Relaxed structures from a DFT study of Gd in place of Hf paired with a vacancy of O at the 180° domain wall on (010) in polar orthorhombic (Pca21) Hf0.5Zr0.5O2

They can include metastable forms and reference structures, such as a clean host or a free molecule. Learned potentials proposed many of the starting structures, and made any amorphous part.

The defect with the wall at one place (GdHf27O111Zr28, charge +1), relaxed in r2SCAN+rVV10:
167
Lattice="5.0629 5.2509 0 -5.0629 5.2509 0 0.001 0.0001 35.2089" pbc="T T T"
O -1.196 1.371 0.226
O -3.744 6.504 0.23
O 1.319 6.504 0.23
O -1.196 6.622 0.226
Hf 0.092 2.803 1.147
Hf 0.092 8.054 1.147
Zr -2.44 5.074 1.154
Zr 2.623 5.074 1.154
O -3.097 3.272 2.101
O 1.966 3.272 2.101
O -0.555 4.559 2.129
O -0.555 9.81 2.128
O -0.546 1.94 2.879
O -3.089 5.895 2.905
O 1.973 5.895 2.905
O -0.547 7.191 2.879
Hf 0.097 0.178 3.839
Hf 0.097 5.429 3.839
Zr -2.435 7.705 3.833
Zr 2.628 7.705 3.833
O -1.174 3.868 4.807
O -3.72 4.013 4.805
O 1.343 4.013 4.805
O -1.174 9.119 4.805
O -1.165 1.236 5.22
O -1.164 6.487 5.222
O -3.712 6.646 5.224
O 1.351 6.646 5.223
Hf 0.08 2.799 6.156
Zr -2.451 5.089 6.164
Zr 2.612 5.089 6.161
Hf 0.08 8.05 6.156
O -3.15 3.302 7.147
O 1.913 3.302 7.149
O -0.607 4.539 7.177
O -0.607 9.792 7.17
O -0.598 1.927 7.875
O -3.136 5.914 7.907
O 1.918 5.922 7.901
O -0.598 7.182 7.881
Hf 0.074 0.173 8.847
Hf 0.076 5.434 8.846
Zr -2.456 7.719 8.843
Zr 2.607 7.71 8.838
O -1.195 3.865 9.848
O -3.744 4.019 9.841
O 1.321 4.041 9.833
O -1.2 9.115 9.839
O -1.181 1.227 10.223
O 1.335 1.407 10.235
O -1.175 6.479 10.249
O 1.341 6.663 10.25
Hf 0.061 2.798 11.162
Zr -2.469 5.085 11.168
Zr 2.588 5.109 11.19
Hf 0.058 8.046 11.184
O -3.202 3.326 12.215
O 1.878 3.321 12.16
O -0.662 9.778 12.197
O -0.666 4.517 12.265
O -0.653 1.925 12.847
O -3.159 5.94 12.889
O -0.599 7.171 12.92
O 1.876 5.94 12.966
Hf 0.093 0.177 13.819
Zr -2.479 7.716 13.827
Hf 0.061 5.413 13.895
Zr 2.612 7.729 13.886
O 1.35 3.987 14.848
O -3.736 4.053 14.929
O -1.185 9.118 14.882
O -1.181 3.833 15.047
O 3.873 6.417 15.118
O 1.253 1.488 15.167
O -1.249 6.428 15.243
O 1.335 6.685 15.389
Zr 2.639 5.077 16.107
Hf 0.052 2.759 16.32
Zr -2.55 5.141 16.276
Hf -0.031 8.008 16.265
O 1.125 4.266 17.357
O 3.716 3.987 17.458
O 1.345 8.884 17.484
O -1.265 1.583 17.565
O -3.427 6.61 17.607
O -1.321 4.244 17.661
O -0.585 6.811 17.825
Gd -4.939 5.329 18.857
Zr -2.312 2.725 18.966
Hf 0.119 5.203 18.956
Zr -2.219 7.698 19.017
O 1.575 4.053 19.946
O 1.39 6.673 19.915
O -0.951 3.794 20.052
O -3.493 4.087 20.08
O -0.993 8.957 20.083
O -1.145 1.314 20.346
O -1.084 6.41 20.293
O -3.562 6.688 20.314
Hf 0.3 7.968 21.344
Hf 0.256 2.726 21.394
Zr -2.307 5.114 21.428
Zr 2.825 5.061 21.352
O -2.985 3.242 22.309
O 2.059 3.275 22.323
O -0.461 4.517 22.334
O -0.435 9.769 22.322
O 1.967 5.936 22.966
O -0.536 7.132 22.997
O -0.5 1.881 23.061
O -3.068 5.899 23.097
Hf 0.156 5.411 24.042
Hf -4.908 5.4 24.073
Zr -2.376 7.697 24.059
Zr 2.696 7.684 24.058
O -3.688 3.857 24.967
O 1.373 3.873 24.963
O -1.144 3.983 24.966
O -1.145 9.23 24.968
O -1.117 1.231 25.421
O -1.108 6.492 25.404
O -3.662 6.611 25.423
O 1.409 6.599 25.385
Hf 0.105 2.793 26.358
Zr -2.422 5.059 26.364
Zr 2.636 5.054 26.372
Hf 0.109 8.036 26.356
O -1.782 3.251 27.288
O -4.323 4.548 27.315
O 0.742 4.548 27.319
O -1.777 8.499 27.288
O 0.728 1.919 28.07
O -1.786 5.89 28.089
O 3.273 5.886 28.097
O 0.74 7.161 28.058
Zr -2.458 7.693 29.046
Zr 2.609 7.693 29.047
Hf 0.076 0.16 29.05
Hf 0.076 5.412 29.054
O 1.327 3.855 29.989
O -1.19 3.998 29.985
O 1.327 9.104 29.987
O -1.19 9.248 29.985
O -1.184 1.369 30.417
O -3.731 6.483 30.413
O 1.331 6.484 30.412
O -1.185 6.621 30.413
Hf 0.063 2.793 31.365
Zr -2.468 5.067 31.373
Zr 2.596 5.068 31.372
Hf 0.063 8.044 31.364
O -1.816 3.261 32.307
O -4.361 4.557 32.331
O 0.701 4.557 32.331
O -1.816 8.512 32.306
O 0.707 1.93 33.086
O -1.816 5.889 33.113
O 3.246 5.888 33.114
O 0.707 7.181 33.086
Hf 0.061 0.175 34.057
Hf 0.061 5.426 34.057
Zr -2.469 7.696 34.052
Zr 2.593 7.696 34.052
O -1.168 3.879 34.984
O -3.714 3.995 34.986
O 1.349 3.995 34.986
O -1.167 9.13 34.984
